Relaxed structures: P63/mmc Dy(10-10) on Cmcm InVO4(011)

3 cells of Dy(10-10) on 1 of InVO4(011), with [0001] along [100]; the film is strained by +3.4% and −1.2% in the plane and −0.7% along its normal. The learned potential PET-MAD placed the film on the substrate, for up to three pairs of terminations. DFT then relaxed up to 6 Å on each side of the interface, with the rest of the substrate held and the rest of the film rigid, and the same atoms of each slab alone.

The strained slab of P63/mmc Dy(10-10) alone (Dy24), relaxed in r2SCAN+rVV10:
24
Lattice="5.7511 0 0 0 10.7321 0 0 0 24" pbc="T T F"
Dy 2.364 3.353 6.934
Dy 2.364 6.931 6.934
Dy 2.364 10.508 6.934
Dy 5.239 1.564 8
Dy 5.239 5.142 8
Dy 5.239 8.719 8
Dy 2.364 1.565 9.876
Dy 2.364 5.142 9.876
Dy 2.364 8.72 9.876
Dy 5.24 3.353 10.985
Dy 5.24 6.93 10.985
Dy 5.24 10.508 10.985
Dy 2.366 3.353 13.068
Dy 2.366 6.931 13.068
Dy 2.366 10.508 13.068
Dy 5.243 1.567 14.15
Dy 5.243 5.145 14.15
Dy 5.243 8.722 14.15
Dy 2.364 1.559 16.127
Dy 2.364 5.137 16.127
Dy 2.364 8.714 16.127
Dy 5.237 3.352 17.211
Dy 5.237 6.929 17.211
Dy 5.237 10.506 17.211
